Relaxed structures: CaAt2

In CaAt2, a fraction x of the At atoms was replaced by I. Every composition used one cell of 9 atoms with 6 of these sites, and the atoms and the lattice relaxed.

CaAt2 (P-3m1), relaxed in rVV10 (our DFT code):
{"group": "P-3m1", "cell": {"a": 4.571, "c": 7.148}, "sites": [["At", "2d", "1/3", "2/3", 0.2649], ["Ca", "1a", 0, 0, 0]]}

CaAt2 (P-3m1), relaxed in LDA (CP2K):
{"group": "P-3m1", "cell": {"a": 4.465, "c": 7.048}, "sites": [["At", "2d", "1/3", "2/3", 0.263], ["Ca", "1a", 0, 0, 0]]}

Ca3At4I2 (P-1), relaxed in rVV10 (our DFT code):
{"group": "P-1", "cell": {"a": 7.865, "b": 7.866, "c": 8.397, "alpha": 90.08, "beta": 117.74, "gamma": 119.99}, "sites": [["At", "2i", 0.1576, 0.2453, 0.7321], ["At", "2i", 0.4872, 0.908, 0.7317], ["Ca", "1a", 0, 0, 0], ["Ca", "2i", 0.3295, 0.6653, 0.0005], ["I", "2i", 0.1678, 0.416, 0.252]]}

Ca3At4I2 (P-1), relaxed in r2SCAN+D3(BJ) (our DFT code):
{"group": "P-1", "cell": {"a": 7.845, "b": 7.845, "c": 8.477, "alpha": 62.53, "beta": 62.62, "gamma": 60.01}, "sites": [["At", "2i", 0.0857, 0.7529, 0.7388], ["At", "2i", 0.419, 0.0889, 0.7386], ["Ca", "1a", 0, 0, 0], ["Ca", "2i", 0.3351, 0.3345, 0.0004], ["I", "2i", 0.2512, 0.5862, 0.2445]]}

Ca3At2I4 (P-1), relaxed in rVV10 (our DFT code):
{"group": "P-1", "cell": {"a": 7.813, "b": 7.814, "c": 8.312, "alpha": 90.08, "beta": 117.84, "gamma": 119.99}, "sites": [["At", "2i", 0.179, 0.4249, 0.2717], ["Ca", "1a", 0, 0, 0], ["Ca", "2i", 0.3377, 0.6684, 0.0003], ["I", "2i", 0.1614, 0.2473, 0.7441], ["I", "2i", 0.4982, 0.9168, 0.7445]]}

Ca3At2I4 (P-1), relaxed in r2SCAN+D3(BJ) (our DFT code):
{"group": "P-1", "cell": {"a": 7.797, "b": 7.797, "c": 8.393, "alpha": 90.09, "beta": 117.47, "gamma": 119.99}, "sites": [["At", "2i", 0.1749, 0.4225, 0.265], ["Ca", "1a", 0, 0, 0], ["Ca", "2i", 0.3367, 0.6681, 0.0003], ["I", "2i", 0.167, 0.2501, 0.7516], ["I", "2i", 0.4972, 0.0815, 0.2483]]}

Ca3At2I4 (P-1), relaxed in LDA (CP2K):
{"group": "P-1", "cell": {"a": 7.624, "b": 7.624, "c": 8.163, "alpha": 89.91, "beta": 62.27, "gamma": 60.0}, "sites": [["At", "2i", 0.1785, 0.2459, 0.7292], ["Ca", "1a", 0, 0, 0], ["Ca", "2i", 0.3369, 0.3311, 0.9996], ["I", "2i", 0.1626, 0.0853, 0.2548], ["I", "2i", 0.4986, 0.418, 0.2545]]}

Ca3AtI5 (R3), relaxed in rVV10 (our DFT code):
{"group": "R3", "cell": {"a": 7.788, "c": 20.847}, "sites": [["At", "3a", 0, 0, 0.0908], ["Ca", "9b", 0.0003, 0.3355, 0.9992], ["I", "3a", 0, 0, 0.4188], ["I", "3a", 0, 0, 0.752], ["I", "9b", 0.0021, 0.6676, 0.5802]]}

Ca3AtI5 (R3), relaxed in r2SCAN+D3(BJ) (our DFT code):
{"group": "R3", "cell": {"a": 7.775, "c": 21.145}, "sites": [["At", "3a", 0, 0, 0.7551], ["Ca", "9b", 0.0002, 0.335, 0.6659], ["I", "3a", 0, 0, 0.083], ["I", "3a", 0, 0, 0.4162], ["I", "9b", 0.0017, 0.6673, 0.2493]]}

CaI2 (P-3m1), relaxed in LDA (CP2K):
{"group": "P-3m1", "cell": {"a": 4.371, "c": 6.784}, "sites": [["Ca", "1a", 0, 0, 0], ["I", "2d", "1/3", "2/3", 0.2596]]}
